Relaxed structures from a DFT study of a 4-layer stack of H-MoTe2 in AbA BcB AbA BcB stacking; sites lettered from the bottom, anions in capitals

They can include metastable forms, forms that only their symmetry keeps from distorting, and reference structures, such as a clean host or a free molecule. Many lattices were held, and may come from another functional.

A free-standing sheet (4 Mo and 8 Te atoms), relaxed in r2SCAN+rVV10:
12
Lattice="3.0624 -1.7681 0 3.0624 1.7681 0 0 0 38" pbc="T T F"
Te 0 0 6.454
Mo 2.042 0 8.251
Te 0 0 10.051
Te 2.042 0 13.62
Mo 4.083 0 15.418
Te 2.042 0 17.217
Te 0 0 20.782
Mo 2.042 0 22.581
Te 0 0 24.38
Te 2.042 0 27.95
Mo 4.083 0 29.748
Te 2.042 0 31.547

A free-standing sheet (4 Mo and 8 Te atoms), relaxed in rev-vdW-DF2:
12
Lattice="3.0509 -1.7614 0 3.0509 1.7614 0 0 0 39" pbc="T T F"
Te 0 0 7.066
Mo 2.034 0 8.88
Te 0 0 10.7
Te 2.034 0 14.141
Mo 4.068 0 15.958
Te 2.034 0 17.776
Te 0 0 21.222
Mo 2.034 0 23.04
Te 0 0 24.858
Te 2.034 0 28.303
Mo 4.068 0 30.12
Te 2.034 0 31.936

A free-standing sheet (4 Mo and 8 Te atoms), relaxed in LDA:
12
Lattice="3.0005 -1.7324 0 3.0005 1.7324 0 0 0 39" pbc="T T F"
Te 0 0 7.286
Mo 2 0 9.085
Te 0 0 10.89
Te 2 0 14.222
Mo 4.001 0 16.024
Te 2 0 17.827
Te 0 0 21.17
Mo 2 0 22.974
Te 0 0 24.777
Te 2 0 28.113
Mo 4.001 0 29.915
Te 2 0 31.716
